Relaxed point defects in Pa2CuAu3 (Fmmm)

Each is one defect in a periodic cell, named by the atoms that it adds and removes. Nearby atoms may have rearranged, and its site needn't be the most stable one. Unless it was free, the lattice is the bulk crystal's, which may come from another functional.

One Cu vacancy (Au24Cu7Pa16), relaxed in PBEsol:
47
Lattice="0 -9.3337 0 0 4.6669 8.0868 -12.1746 0 0" pbc="T T T"
Pa -7.615 -4.667 0.021
Pa -4.56 -4.667 0.021
Pa -7.606 0 0.003
Pa -4.568 0 0.003
Au -9.145 -7.07 1.385
Au -3.029 -7.07 1.385
Au -6.087 -6.934 1.384
Au 0 -6.935 1.381
Au -6.087 -2.399 1.384
Au 0 -2.399 1.381
Au -9.145 -2.264 1.385
Au -3.029 -2.264 1.385
Cu -6.087 -4.667 2.7
Cu 0 -4.667 2.7
Cu -9.134 0 2.703
Cu -3.04 0 2.703
Au -9.183 -4.667 2.77
Au -2.992 -4.667 2.77
Au -6.087 0 2.774
Au 0 0 2.816
Pa -7.61 -6.978 4.034
Pa -4.564 -6.978 4.034
Pa -7.61 -2.355 4.034
Pa -4.564 -2.355 4.034
Pa -10.667 -2.303 4.056
Pa -1.507 -2.303 4.056
Pa -10.667 2.303 4.056
Pa -1.507 2.303 4.056
Au -6.087 -4.667 5.324
Au 0 -4.667 5.322
Au -9.039 0 5.317
Au -3.136 0 5.317
Cu -9.157 -4.667 5.389
Cu -3.018 -4.667 5.389
Cu -6.087 0 5.389
Au -9.132 -2.399 6.701
Au -3.043 -2.399 6.701
Au -6.087 -2.262 6.701
Au 0 -2.218 6.675
Au 0 2.218 6.675
Au -6.087 2.262 6.701
Au -9.132 2.399 6.701
Au -3.043 2.399 6.701
Pa -10.663 -4.667 8.084
Pa -1.512 -4.667 8.084
Pa -10.662 0 8.062
Pa -1.513 0 8.062
